Relaxed structures from a DFT study of an O vacancy near the interface of amorphous SiO2 on amorphous InGaZnO4 (model 2)

They can include metastable forms and reference structures, such as a clean host or a free molecule. Learned potentials proposed many of the starting structures, and made any amorphous part.

A periodic cell (Ga40In40O299Si70Zn40, charge +1, net moment 1 μB), relaxed in HSE06:
489
Lattice="11 11 0 -11 11 0 0 0 26.7144" pbc="T T T"
In -2.704 5.712 0.049
In 0.052 20.017 0.038
O -7.472 9.075 0.122
In -0.018 9.067 0.095
O 3.501 9.075 0.121
O 6.963 12.388 0.137
O -4.016 12.588 0.119
In -2.348 17.089 0.12
Zn 9.025 12.111 0.218
Zn -1.973 12.173 0.169
O -3.779 3.894 0.533
Zn -0.328 3.515 0.636
Zn -0.323 14.54 0.642
O 6.712 6.823 0.748
O -4.279 6.959 0.751
O 6.749 9.404 0.919
O -4.147 9.551 0.894
Zn 5.86 11.108 0.942
O 9.746 10.465 0.96
O -1.26 10.597 0.992
Zn -5.071 11.238 0.962
Ga -8.441 10.537 1.098
Ga 2.533 10.554 1.118
Zn 2.661 7.582 1.224
Zn 2.711 18.576 1.225
O -1.247 18.696 1.24
O -1.221 7.909 1.39
O -1.521 2.359 1.749
Zn 2.322 2.583 1.725
O 3.969 6.277 1.706
O -1.571 13.421 1.715
Zn 2.295 13.619 1.726
O 4.006 17.266 1.715
O 1.461 9.2 1.823
O 4.223 11.027 1.812
O -6.742 11.051 1.779
O 1.451 20.182 1.794
O 0.966 4.068 2.034
O -1.961 5.344 2.047
O -9.36 11.857 2.147
O 0.923 15.134 2.069
O -2.046 16.249 2.057
In 8.491 9.215 2.231
O 1.626 11.893 2.159
Zn -0.287 6.558 2.337
In -2.497 9.276 2.298
Zn -0.439 0.735 2.436
Zn -0.452 11.778 2.429
Zn -0.224 17.482 2.375
In -3.101 3.43 2.594
In 5.732 6.639 2.604
In -5.241 6.69 2.607
In -3.015 14.377 2.814
O 1.502 6.848 2.935
O -7.458 14.374 2.918
O 1.549 17.859 2.93
O 3.461 14.355 3.005
In 2.853 5.278 3.197
In 2.906 16.301 3.231
O 7.493 7.646 3.427
O -4.409 13.001 3.403
O 6.593 13.027 3.386
O -3.519 7.659 3.469
Ga -6.431 10.293 3.462
Ga 4.557 10.276 3.49
O 8.935 10.797 3.501
O -4.236 5.087 3.643
Ga 1.637 8.602 3.643
O -2.082 10.858 3.558
Ga 1.655 19.613 3.633
O -7.457 8.79 3.716
O 3.535 8.771 3.737
O -4.228 16.066 3.673
Ga -2.498 5.991 3.802
O -4.642 10.195 3.782
O 6.359 10.196 3.771
Ga -2.509 17.006 3.806
In 0.093 3.628 3.853
In 0.161 14.649 3.929
Zn -6.219 13.423 4.017
Zn 4.791 13.415 4.023
O 0.153 1.645 4.217
O 0.143 12.661 4.211
Zn -9.09 11.836 4.28
Zn 1.911 11.839 4.273
O -1.849 4.053 4.364
O 4.456 6.276 4.416
O -0.914 6.693 4.407
Ga 7.357 11.674 4.414
O -1.796 15.07 4.438
O 4.464 17.3 4.429
O -0.888 17.673 4.357
O -7.137 11.643 4.504
O 3.863 11.635 4.524
Ga -3.666 11.657 4.492
O 0.924 10.027 4.621
O 0.92 21.021 4.609
O 1.562 4.662 5.073
Zn -4.114 8.683 5.139
Zn 6.893 8.698 5.121
Zn 10.078 11.089 5.137
O 1.575 15.71 5.126
Zn -0.917 11.13 5.155
Ga 5.753 16.163 5.334
Ga -5.273 16.159 5.354
Ga -7.279 7.744 5.473
Ga 3.719 7.731 5.462
O 1.791 7.796 5.545
O 1.791 18.802 5.535
O 8.625 12.341 5.624
O -6.443 14.675 5.582
O 4.57 14.692 5.579
O -2.377 12.379 5.666
O -5.967 9.026 5.987
O 5.041 9.018 5.974
Ga 2.768 3.644 6.148
In 0.247 6.375 6.118
O -4.357 6.73 6.147
O 6.65 6.737 6.121
O -2.694 9.589 6.118
O 8.343 9.563 6.082
In 0.249 17.379 6.137
O 2.322 12.868 6.249
Ga 2.795 14.662 6.165
O -4.821 11.964 6.252
O 6.181 11.97 6.257
O -8.655 12.835 6.265
In -1.981 3.246 6.381
O -3.945 4.227 6.405
O -3.956 15.231 6.417
Ga 1.098 9.512 6.468
In -6.687 11.075 6.524
In 4.335 11.06 6.533
In -1.976 14.261 6.457
Ga 1.099 20.505 6.463
O 0.004 11.009 6.916
O 0.002 21.993 6.911
O 3.968 6.687 7.03
O 3.954 17.702 7.038
O -1.445 5.314 7.077
O -1.449 16.341 7.085
Ga -3.252 5.795 7.326
O -8.301 9.898 7.266
O 2.704 9.901 7.268
Zn -3.126 11.397 7.317
Zn 7.872 11.397 7.285
Zn -4.837 13.694 7.291
Zn 6.177 13.696 7.29
Ga -3.261 16.811 7.321
Ga 0.884 1.512 7.408
O -0.127 3.036 7.359
O -0.128 8.354 7.441
Ga 0.89 12.525 7.412
O -0.124 14.053 7.417
O -0.126 19.335 7.428
Zn -5.444 7.744 7.513
Zn 5.559 7.75 7.502
Ga -1.953 8.847 7.591
Ga -1.948 19.845 7.58
O 2.814 4.144 7.899
O 2.829 15.145 7.92
O 8.066 13.283 8.126
O 1.049 6.113 8.162
O -2.958 13.282 8.159
O 1.057 17.11 8.181
O -2.776 7.392 8.339
O -2.799 18.41 8.339
Ga 2.954 5.983 8.371
Ga 2.964 16.988 8.383
Zn -0.071 4.54 8.598
O -6.585 11.628 8.592
O 4.41 11.632 8.597
Zn -0.021 15.534 8.679
O -2.631 10.119 8.802
O 8.375 10.13 8.774
Zn -7.677 13.539 8.892
Zn 3.335 13.522 8.886
O -5.601 14.082 9.013
O 5.416 14.08 9.016
O -3.81 5.262 9.067
O -5.578 8.752 9.069
O 5.42 8.762 9.055
O -9.356 12.489 9.083
O 1.652 12.474 9.083
O -3.828 16.276 9.058
Ga 0.645 7.836 9.232
In -7.454 9.716 9.177
In 3.541 9.718 9.184
Ga 0.65 18.832 9.231
O 2.553 7.751 9.541
O 2.56 18.751 9.541
Ga -2.392 2.706 9.814
O 4.155 5.777 9.816
Ga -2.301 6.198 9.827
Ga -2.405 13.702 9.843
O 4.185 16.79 9.81
Ga -2.315 17.2 9.821
Ga -5.358 15.671 9.919
Ga 5.656 15.667 9.925
O 0.484 9.586 10.05
Zn 9.819 10.583 10.031
O 0.491 20.585 10.032
O -1.504 4.398 10.125
Zn -1.192 10.576 10.059
O -1.529 15.4 10.144
O -1.036 1.516 10.178
O -0.693 7.096 10.236
O -1.047 12.513 10.185
O -0.704 18.097 10.218
In -3.987 8.973 10.33
In 7.021 8.98 10.303
In -5.721 12.361 10.415
In 5.291 12.367 10.415
Ga 0.69 1.998 10.545
Ga 0.685 12.986 10.532
O 1.049 3.791 10.912
O -7.295 13.649 10.863
O 3.705 13.649 10.855
O 1.028 14.798 10.863
O -7.533 10.567 11.058
O 3.466 10.561 11.066
O -3.656 13.157 11.12
O 7.362 13.164 11.102
Ga 3.696 18.08 11.145
O -3.142 7.143 11.185
Ga 3.676 7.073 11.155
O -3.15 18.151 11.177
O -4.923 10.654 11.307
O 6.088 10.655 11.293
O -2.306 9.745 11.548
O 8.704 9.749 11.52
Ga 2.744 3.895 11.707
In -9.449 10.108 11.739
Ga 2.727 14.897 11.673
O -5.072 15.763 11.741
O 5.933 15.758 11.75
In 1.55 10.103 11.752
Zn -0.42 4.672 11.927
O -5.715 7.878 11.893
O 5.271 7.872 11.886
Zn -0.446 15.661 11.929
O 0.92 1.098 12.119
O 0.914 12.097 12.11
O 2.994 16.665 12.233
In -1.368 18.959 12.246
O 2.995 5.667 12.267
In -1.365 7.955 12.26
O 2.677 8.252 12.281
O 2.685 19.254 12.266
In 7.613 11.408 12.444
In -3.407 11.404 12.471
Zn -4.098 14.399 12.689
Zn 6.928 14.397 12.683
O -0.244 6.315 12.836
In -4.323 6.426 12.783
In -6.637 9.647 12.762
In 4.366 9.64 12.761
O -0.25 17.315 12.813
In -4.333 17.432 12.775
Zn 1.447 18.025 13.146
Zn 1.445 7.038 13.193
O 0.284 9.06 13.303
O 0.284 20.068 13.277
O 2.591 14.41 13.441
O 2.622 3.406 13.476
O -4.822 12.841 13.513
O 6.189 12.836 13.49
O -0.652 3.456 13.631
O -2.915 4.724 13.562
O -0.674 14.449 13.62
O -2.933 15.723 13.564
O -2.855 7.582 13.842
O -8.57 10.463 13.797
O 2.421 10.474 13.8
O -2.855 18.583 13.829
In 0.964 2.107 13.907
O -2.052 11.682 13.882
O 8.955 11.679 13.87
In 0.945 13.104 13.893
O -5.421 10.483 14.178
O 5.584 10.479 14.168
In 3.462 5.078 14.298
In 3.472 16.063 14.259
O -5.726 6.203 14.419
O 5.275 6.21 14.422
Si 1.117 9.847 14.488
Si 1.118 20.838 14.472
Si -1.819 4.083 14.598
Si -1.838 15.076 14.595
Si -5.394 11.986 14.774
Si 5.613 11.985 14.754
O -10.843 11.05 15
O 0.148 11.054 15.008
O 2.156 17.479 15.02
O 2.166 6.501 15.089
Si -1.49 10.958 15.174
Si 9.518 10.955 15.16
O 4.165 12.534 15.237
O -6.838 12.537 15.266
Si -2.853 8.091 15.376
O -2.033 9.466 15.377
O 8.984 9.46 15.361
Si -2.843 19.09 15.364
O -2.68 3.007 15.454
O -2.697 14.003 15.457
O -6.996 8.203 15.62
O 4.024 8.226 15.616
Si -5.715 7.218 15.718
Si 5.296 7.229 15.716
O 1.643 13.442 15.731
O 1.414 19.878 15.729
O 1.645 2.439 15.756
O -1.138 5.003 15.77
O -4.421 8.14 15.807
O 6.593 8.146 15.803
O 1.43 8.906 15.754
O -1.148 15.99 15.764
O 6.602 12.13 16.042
Si 2.492 18.724 16.012
Si 2.519 7.766 16.055
O -4.403 12.124 16.061
Si 3.164 13.401 16.139
O 3.857 3.986 16.195
Si -7.835 13.404 16.172
O 3.867 14.977 16.155
O -2.175 7.198 16.516
O -1.821 11.764 16.525
O 9.182 11.757 16.512
Si -3.023 12.835 16.516
Si 7.984 12.833 16.503
O -2.166 18.194 16.501
O -5.913 6.204 16.962
O 5.095 6.215 16.962
Si -1.608 5.815 17.094
Si -1.618 16.807 17.083
Si 4.652 15.723 17.425
Si 4.65 4.746 17.451
O 2.554 7.514 17.632
O 2.483 18.39 17.573
O -7.818 12.942 17.707
O 3.169 12.946 17.674
O 5.928 14.872 17.828
O -2.749 5.03 17.922
O -5.089 14.88 17.866
O -2.768 16.037 17.916
O -3.049 13.4 18.028
O 7.96 13.391 18.018
O -0.457 6.172 18.171
O -0.467 17.151 18.162
O 0.747 0.805 18.414
O 0.756 11.787 18.425
Si -3.607 3.808 18.516
Si -3.613 14.817 18.53
O 3.668 4.859 18.698
O 3.656 15.792 18.664
Si -8.962 12.75 18.824
Si 2.026 12.775 18.794
Si 2.545 18.859 19.116
Si 2.568 7.941 19.19
O -1.175 20.791 19.226
O 1.46 3.173 19.316
O -8.072 9.416 19.27
O -1.122 9.786 19.273
O 1.403 14.187 19.268
O 2.982 9.479 19.432
Si 10.841 11.045 19.534
Si -0.136 11.06 19.579
Si -0.139 6.561 19.717
Si -0.163 17.528 19.711
O 1.118 7.563 19.759
O 1.125 18.488 19.759
O 3.646 18.041 19.948
O 3.629 7.084 20.032
O -8.114 11.994 19.989
O 2.901 12.091 19.977
O -3.669 3.867 20.122
O -3.659 14.884 20.14
Si 3.79 16.455 20.141
Si 3.822 5.503 20.183
O -1.057 1.13 20.353
Si -8.469 10.483 20.43
O -1.067 12.142 20.366
O -1.313 18.433 20.428
O 0.173 5.168 20.505
O -1.301 7.436 20.451
Si 2.567 10.612 20.52
O 0.097 16.131 20.508
Si -1.696 8.999 20.614
O -10.062 10.427 20.563
O 0.972 10.522 20.645
Si -1.715 19.995 20.574
Si 1.303 4.015 20.686
Si 1.251 14.998 20.659
O 5.298 5.363 20.762
O 5.234 16.258 20.757
O 7.7 9.047 20.953
O -3.285 9.064 20.98
O 2.632 15.771 21.023
O 2.696 4.763 21.067
Si -4.573 15.401 21.372
Si 6.482 15.466 21.364
O 1.002 2.909 21.824
O -1.166 9.99 21.846
O 9.822 9.968 21.816
O -7.821 10.14 21.84
Si -1.589 11.599 21.808
Si 9.41 11.582 21.787
O 0.998 13.879 21.797
O -3.209 11.549 21.924
O 7.791 11.53 21.905
O 3.217 10.461 21.962
O -5.365 14.174 22.056
O -3.658 5.506 22.217
Si -3.731 10.022 22.242
Si 7.262 10.005 22.214
O -5.318 9.896 22.342
O 5.675 9.877 22.316
O 5.885 14.269 22.263
O -3.731 16.213 22.457
O -0.946 1.508 22.935
Si -6.689 10.501 22.907
Si 4.421 10.613 22.998
O -0.945 12.532 22.954
O -6.504 12.081 23.101
Si 0.456 2.283 23.194
Si 0.479 13.277 23.19
O 4.876 12.115 23.346
O -1.44 4.953 23.422
O -2.163 7.392 23.391
Si -5.937 13.536 23.4
O -1.335 15.995 23.441
O -2.379 18.298 23.421
Si -2.771 5.886 23.507
Si 5.313 13.633 23.607
Si -2.768 16.733 23.635
O -3.127 9.725 23.725
O 7.864 9.704 23.704
O -9.621 12.236 24.037
O 1.39 12.228 24.042
O -7.171 14.369 24.082
O 3.964 14.362 24.187
O 0.509 14.489 24.244
O 0.433 3.483 24.26
O 0.854 6.024 24.293
O -7.134 9.888 24.322
O 1.015 17.011 24.26
Si -2.101 8.659 24.396
O 3.937 9.933 24.369
Si -2.189 19.583 24.382
Si -0.282 4.89 24.516
O -4.728 13.518 24.496
Si -0.153 15.915 24.511
O 3.122 7.405 24.753
O 6.46 13.788 24.753
O 3.301 18.332 24.811
O -0.726 19.982 24.848
O -3.522 5.65 24.888
O -0.672 9.17 24.864
O -3.33 16.445 25.109
Si 1.992 6.415 25.369
Si -6.967 8.676 25.362
Si 3.954 8.666 25.352
Si 2.12 17.381 25.381
O 5.514 8.222 25.467
O -5.376 8.411 25.468
Si 3.423 3.575 25.63
Si 1.219 1.292 25.66
Si 1.209 12.301 25.665
Si 3.479 14.525 25.715
O 8.087 8.139 25.807
O -2.805 8.174 25.807
O 2.732 5.008 25.851
O 2.802 15.972 25.926
O -0.836 4.903 26.058
Si -4.662 13.902 26.067
O -0.663 15.98 26.07
O -0.2 1.823 26.22
O 2.396 2.4 26.239
O -0.206 12.875 26.201
O -9.45 10.828 26.255
O 1.531 10.849 26.281
O 2.373 13.399 26.264
Si 6.358 13.85 26.37
O -6.203 14.303 26.507
O 1.28 7.165 26.604
Si 6.655 8.175 26.568
Si -4.221 8.303 26.559
O 1.36 18.173 26.568
O 4.761 14.141 26.669

A periodic cell (Ga40In40O299Si70Zn40), relaxed in HSE06:
489
Lattice="11 11 0 -11 11 0 0 0 26.7144" pbc="T T T"
In -2.692 5.691 0.046
O -7.477 9.084 0.119
In 0.003 9.061 0.085
O 3.55 9.077 0.12
In -0.032 20.027 0.117
Zn -1.979 12.165 0.222
Zn 9.023 12.176 0.202
O 6.927 12.372 0.155
O -4.003 12.57 0.257
O -3.782 3.878 0.533
Zn -0.293 3.548 0.63
O -4.276 6.918 0.745
Zn -0.368 14.558 0.661
O -4.229 17.699 0.704
O -4.184 9.504 0.884
Zn 5.891 10.966 0.868
O 6.774 9.274 0.967
O -1.247 10.576 0.999
O 9.724 10.576 0.976
Zn -5.084 11.199 0.989
Ga -8.443 10.558 1.103
Ga 2.563 10.558 1.097
Zn 2.692 7.598 1.221
Zn 2.691 18.602 1.236
O -1.211 7.893 1.364
O -1.131 18.931 1.525
O -1.504 2.416 1.745
Zn 2.336 2.604 1.728
O 3.992 6.288 1.707
Zn 2.291 13.635 1.713
O 3.994 17.292 1.72
O 1.482 9.208 1.805
O -6.754 11.046 1.803
O 4.257 11.03 1.781
O -1.549 13.397 1.767
O 1.484 20.207 1.807
O 0.983 4.104 2.041
O -1.958 5.348 2.048
O 0.911 15.141 2.044
O -2.062 16.225 2.042
O 1.648 11.895 2.142
O -9.361 11.888 2.158
Zn -0.261 17.408 2.218
Zn -0.274 6.556 2.331
In -2.495 9.259 2.274
In 8.509 9.26 2.293
Zn -0.448 0.772 2.426
Zn -0.431 11.768 2.432
In -3.1 3.439 2.6
In -5.245 6.688 2.603
In 5.759 6.664 2.581
O 1.514 6.86 2.93
O -7.462 14.384 2.947
In -2.995 14.373 2.87
O 1.493 17.837 2.932
O 3.441 14.378 3.005
In 2.872 5.297 3.204
In 2.887 16.328 3.235
O -4.407 13.008 3.442
O 6.594 13.068 3.424
O -3.518 7.662 3.459
O 7.449 7.662 3.454
Ga -6.459 10.277 3.482
Ga 4.567 10.295 3.468
O 8.917 10.864 3.535
O -4.236 5.098 3.647
Ga 1.646 8.613 3.629
O -2.091 10.836 3.556
Ga 1.595 19.591 3.622
O -7.498 8.784 3.742
O 3.539 8.792 3.734
O -4.224 16.077 3.678
Ga -2.505 17.052 3.736
In 0.095 3.644 3.847
Ga -2.494 5.998 3.799
O -4.663 10.189 3.78
O 6.359 10.219 3.785
In 0.162 14.655 3.914
Zn -6.219 13.423 4.033
Zn 4.782 13.439 4.007
O 0.156 1.667 4.23
Zn 1.923 11.833 4.244
O 0.17 12.66 4.213
Zn -9.101 11.824 4.252
O -1.844 4.07 4.374
O 4.455 6.288 4.419
O -0.909 6.702 4.402
Ga 7.349 11.701 4.435
O 4.461 17.306 4.433
O -0.913 17.644 4.394
O -7.153 11.644 4.511
Ga -3.669 11.639 4.489
O 3.861 11.652 4.501
O -1.772 15.025 4.475
O 0.922 10.029 4.607
O 0.896 21.018 4.61
O 1.557 4.675 5.089
Zn -4.13 8.681 5.13
Zn 6.869 8.708 5.131
Zn -0.91 11.14 5.142
Zn 10.08 11.124 5.142
O 1.577 15.694 5.131
Ga -5.261 16.169 5.343
Ga 5.749 16.17 5.333
Ga 3.72 7.741 5.459
Ga -7.305 7.753 5.469
O 1.788 7.806 5.541
O 1.763 18.797 5.546
O -6.439 14.686 5.597
O 4.572 14.695 5.586
O -2.383 12.352 5.673
O 8.617 12.359 5.659
O -5.984 9.032 5.985
O 5.027 9.031 5.988
In 0.252 6.374 6.112
O -4.362 6.74 6.149
O -2.716 9.578 6.121
O 8.312 9.573 6.103
In 0.225 17.369 6.129
Ga 2.77 3.653 6.153
O 6.63 6.735 6.155
Ga 2.796 14.657 6.169
O -4.837 11.96 6.265
O 6.166 11.98 6.265
O -8.644 12.843 6.29
O 2.361 12.851 6.288
In -1.982 3.26 6.391
O -3.948 4.24 6.41
O -3.951 15.227 6.416
Ga 1.096 9.509 6.456
In -6.71 11.084 6.528
In 4.308 11.089 6.522
In -1.974 14.243 6.461
Ga 1.082 20.501 6.458
O 0.006 11.005 6.909
O 10.996 10.998 6.916
O 3.945 6.706 7.037
O 3.938 17.71 7.038
O -1.449 5.327 7.087
O -1.452 16.322 7.141
Ga -3.26 5.805 7.329
O -8.317 9.896 7.27
O 2.692 9.913 7.269
Zn -3.145 11.389 7.314
Zn 7.859 11.4 7.293
Zn -4.846 13.7 7.28
Zn 6.168 13.706 7.284
Ga -3.268 16.8 7.329
Ga 0.883 1.515 7.408
O -0.133 3.039 7.378
O -0.133 8.353 7.439
Ga 0.901 12.511 7.418
O -0.12 14.032 7.423
O -0.143 19.342 7.443
Zn -5.46 7.755 7.502
Zn 5.546 7.752 7.509
Ga -1.956 8.846 7.584
Ga -1.964 19.845 7.585
O 2.805 4.148 7.909
O 2.825 15.144 7.925
O 8.053 13.292 8.138
O 1.044 6.119 8.168
O -2.963 13.275 8.162
O 1.049 17.113 8.179
Ga 2.949 5.985 8.374
O -2.782 7.4 8.35
Ga 2.953 16.985 8.379
O -2.805 18.408 8.354
Zn -0.072 4.546 8.603
O -6.6 11.625 8.599
O 4.41 11.631 8.601
Zn -0.05 15.543 8.649
O -2.631 10.119 8.8
O 8.364 10.13 8.788
Zn -7.685 13.532 8.886
Zn 3.328 13.521 8.89
O -5.607 14.08 9.011
O 5.409 14.082 9.015
O -3.819 5.269 9.07
O -5.587 8.746 9.07
O 5.411 8.751 9.071
O -9.365 12.483 9.089
O 1.649 12.463 9.099
O -3.829 16.265 9.071
Ga 0.64 7.835 9.228
In -7.463 9.711 9.175
In 3.541 9.72 9.175
Ga 0.64 18.828 9.228
O 2.549 7.755 9.549
O 2.55 18.75 9.551
Ga -2.399 2.709 9.819
O 4.153 5.777 9.817
Ga -2.306 6.198 9.828
Ga -2.406 13.704 9.84
O 4.168 16.783 9.815
Ga -2.314 17.195 9.822
Ga -5.364 15.666 9.921
Ga 5.646 15.668 9.923
O 0.479 9.583 10.05
Zn -1.19 10.579 10.05
Zn 9.815 10.583 10.032
O 0.48 20.579 10.043
O -1.512 4.401 10.134
O -1.05 1.516 10.193
O -0.695 7.093 10.239
O -1.051 12.513 10.198
O -1.527 15.395 10.153
O -0.701 18.087 10.232
In -3.978 8.974 10.304
In 7.026 8.979 10.298
In -5.723 12.361 10.407
In 5.292 12.364 10.408
Ga 0.68 1.995 10.544
Ga 0.681 12.989 10.54
O 1.039 3.789 10.912
O -7.301 13.646 10.861
O 3.709 13.645 10.862
O 1.036 14.791 10.889
Ga 3.673 7.079 11.149
O -7.54 10.558 11.06
O 3.467 10.559 11.062
O -3.658 13.158 11.117
O 7.355 13.165 11.109
Ga 3.681 18.075 11.146
O -3.146 7.146 11.184
O -3.15 18.149 11.179
O -4.922 10.649 11.291
O 6.088 10.652 11.297
O -2.304 9.743 11.539
O 8.705 9.746 11.529
Ga 2.738 3.895 11.697
In -9.454 10.1 11.742
In 1.552 10.104 11.744
Ga 2.734 14.891 11.686
O -5.084 15.758 11.747
O 5.926 15.758 11.75
Zn -0.428 4.676 11.925
O -5.728 7.866 11.895
O 5.268 7.868 11.89
Zn -0.44 15.665 11.925
O 0.914 1.092 12.117
O 0.914 12.094 12.117
O 2.99 16.662 12.248
In -1.367 18.953 12.245
O 2.984 5.669 12.256
In -1.367 7.956 12.253
O 2.677 8.254 12.284
O 2.676 19.248 12.276
In 7.617 11.409 12.441
In -3.405 11.401 12.451
Zn -4.098 14.396 12.684
Zn 6.915 14.395 12.685
O -0.25 6.316 12.84
In -4.331 6.428 12.776
In -6.64 9.637 12.753
In 4.371 9.643 12.753
O -0.253 17.31 12.831
In -4.335 17.43 12.768
Zn 1.44 7.042 13.187
Zn 1.442 18.023 13.165
O 0.286 9.061 13.298
O 0.28 20.06 13.289
O 2.613 3.409 13.468
O -4.826 12.832 13.497
O 6.189 12.831 13.499
O 2.61 14.403 13.457
O -0.663 3.453 13.626
O -2.927 4.721 13.568
O -0.663 14.443 13.619
O -2.926 15.719 13.553
O -2.858 7.578 13.838
O -8.574 10.461 13.797
O 2.426 10.477 13.797
O -2.859 18.58 13.829
In 0.954 2.107 13.894
O -2.059 11.659 13.874
O 8.953 11.681 13.873
In 0.959 13.102 13.898
O -5.422 10.47 14.164
O 5.578 10.473 14.175
In 3.46 5.084 14.279
In 3.472 16.067 14.271
O -5.722 6.202 14.425
O 5.275 6.211 14.417
Si 1.122 9.848 14.48
Si 1.117 20.836 14.476
Si -1.828 4.078 14.598
Si -1.833 15.069 14.584
Si -5.399 11.974 14.754
Si 5.613 11.978 14.759
O -10.846 11.046 15.003
O 0.151 11.054 15.001
O 2.162 17.481 15.049
O 2.167 6.501 15.086
Si -1.486 10.943 15.163
Si 9.516 10.953 15.161
O -6.845 12.52 15.245
O 4.168 12.532 15.25
Si -2.849 8.082 15.373
O -2.012 9.446 15.377
O 8.974 9.461 15.361
O -2.697 13.988 15.43
Si -2.843 19.086 15.363
O -2.686 3.004 15.46
O -6.988 8.21 15.615
O 4.026 8.224 15.619
O 1.638 2.431 15.742
Si -5.709 7.221 15.718
Si 5.295 7.224 15.714
O 1.431 8.907 15.747
O 1.648 13.437 15.743
O 1.42 19.883 15.738
O -1.138 4.993 15.768
O -4.416 8.144 15.807
O 6.595 8.135 15.813
O -1.149 15.978 15.761
O -4.407 12.11 16.04
O 6.603 12.119 16.047
Si 2.505 18.736 16.027
Si 2.519 7.767 16.052
Si -7.838 13.397 16.143
O 3.863 3.974 16.154
Si 3.17 13.4 16.152
O 3.871 14.977 16.167
O -2.186 7.18 16.515
O -1.823 11.749 16.51
O 9.184 11.755 16.514
Si -3.024 12.82 16.487
Si 7.983 12.827 16.506
O -2.151 18.192 16.494
O -5.912 6.21 16.965
O 5.087 6.204 16.952
Si -1.603 5.805 17.093
Si -1.618 16.8 17.078
Si 4.637 4.731 17.423
Si 4.657 15.729 17.432
O 2.545 7.523 17.63
O 2.52 18.434 17.595
O -7.819 12.947 17.681
O 3.182 12.946 17.689
O 5.936 14.882 17.833
O -2.73 5.016 17.937
O -5.105 14.867 17.85
O -2.785 16.031 17.888
O -3.053 13.389 17.993
O 7.955 13.38 18.022
O -0.445 6.177 18.158
O -0.472 17.139 18.163
O 0.76 0.783 18.399
O 0.782 11.772 18.432
Si -3.601 3.8 18.524
Si -3.621 14.8 18.498
O 3.614 4.841 18.637
O 3.662 15.8 18.672
Si -8.963 12.75 18.797
Si 2.046 12.761 18.814
Si 2.567 18.877 19.146
Si 2.575 7.924 19.194
O -1.151 20.788 19.239
O 1.429 3.162 19.285
O -8.026 9.422 19.343
O -1.1 9.771 19.265
O 1.419 14.17 19.29
O 2.991 9.457 19.455
Si 10.861 11.043 19.541
Si -0.117 11.046 19.582
Si -0.138 6.547 19.711
Si -0.153 17.532 19.708
O 1.132 7.532 19.774
O 1.132 18.497 19.75
O 3.648 7.051 20.004
O -8.099 12.023 19.965
O 2.921 12.07 19.993
O 3.65 18.035 19.978
O -3.666 3.848 20.128
Si 3.795 5.461 20.13
O -3.648 14.826 20.102
Si 3.799 16.45 20.156
O -1.029 1.139 20.354
O -1.298 7.425 20.441
O -1.055 12.131 20.353
O -1.298 18.436 20.425
O 0.143 5.144 20.489
Si -8.442 10.527 20.461
Si 2.58 10.593 20.544
O 0.118 16.138 20.505
Si -1.69 8.989 20.604
O -10.035 10.446 20.573
Si -1.693 19.998 20.593
Si 1.278 3.994 20.662
O 0.983 10.512 20.657
Si 1.26 14.995 20.673
O -5.736 16.244 20.669
O 5.248 16.252 20.761
O 2.667 4.751 21.029
O -3.281 9.051 20.957
O 7.725 9.061 20.97
O 2.646 15.758 21.038
Si -4.5 15.467 21.321
Si 6.493 15.455 21.373
O 1.008 2.891 21.806
O -1.169 9.982 21.834
O 9.853 9.983 21.821
Si -1.597 11.591 21.789
Si 9.439 11.594 21.792
O 0.985 13.892 21.817
O -7.808 10.282 21.895
O -3.216 11.538 21.883
O 7.821 11.551 21.898
O 3.226 10.431 21.987
O -3.614 16.537 22.102
O -3.633 5.491 22.212
Si -3.734 10.012 22.215
Si 7.297 10.026 22.232
O -5.125 14.304 22.243
O -5.32 9.877 22.306
O 5.706 9.906 22.302
O 5.888 14.268 22.277
O -0.919 1.515 22.945
Si -6.627 10.565 22.935
O -0.967 12.521 22.941
Si 4.446 10.605 23.007
O -6.306 12.127 23.134
Si 0.483 2.292 23.198
Si 0.435 13.293 23.201
O 4.852 12.123 23.345
O -1.39 5 23.406
O -2.183 7.41 23.374
O -1.463 15.997 23.423
Si -2.795 16.932 23.436
O -2.174 18.431 23.353
Si -2.747 5.89 23.499
Si -5.765 13.584 23.514
Si 5.301 13.634 23.617
O -3.137 9.738 23.706
O 7.892 9.748 23.721
O -9.578 12.269 24.045
O 1.366 12.264 24.052
O 0.463 3.511 24.238
O -7.05 14.375 24.151
O 3.954 14.376 24.186
O 0.39 14.504 24.246
O 0.919 6.035 24.29
O -7.073 9.925 24.339
Si -2.124 8.667 24.392
O 4.018 9.908 24.384
O 0.848 17.007 24.367
Si -2.1 19.663 24.407
Si -0.238 4.921 24.507
Si -0.329 15.903 24.541
O -4.618 13.531 24.664
O -3.656 16.697 24.744
O 3.203 7.391 24.767
O 6.439 13.774 24.771
O 3.151 18.388 24.798
O -3.491 5.628 24.878
O -0.695 9.17 24.868
O -0.658 20.153 24.875
Si 2.056 6.418 25.374
Si 4.052 8.641 25.372
Si -7.012 8.674 25.354
Si 2.018 17.393 25.414
O 5.602 8.201 25.505
O -5.436 8.302 25.465
Si 1.25 1.325 25.671
Si 3.498 3.583 25.685
Si 1.198 12.313 25.677
Si 3.461 14.551 25.71
O -2.847 8.175 25.785
O -2.795 19.179 25.804
O 2.785 5.013 25.875
O 2.773 15.995 25.899
O -0.804 4.935 26.046
O -0.965 15.871 26.05
O -0.169 1.878 26.212
O -0.214 12.865 26.233
Si -4.587 13.932 26.242
O -9.42 10.872 26.267
O 1.55 10.855 26.266
O -8.566 13.426 26.26
O 2.357 13.423 26.26
Si 6.33 13.835 26.389
Si -4.262 8.259 26.544
O 1.323 7.179 26.592
Si 6.803 8.074 26.554
O -6.164 14.306 26.609
In -3.082 16.076 26.627
O 4.739 14.174 26.673
O 1.295 18.131 26.651
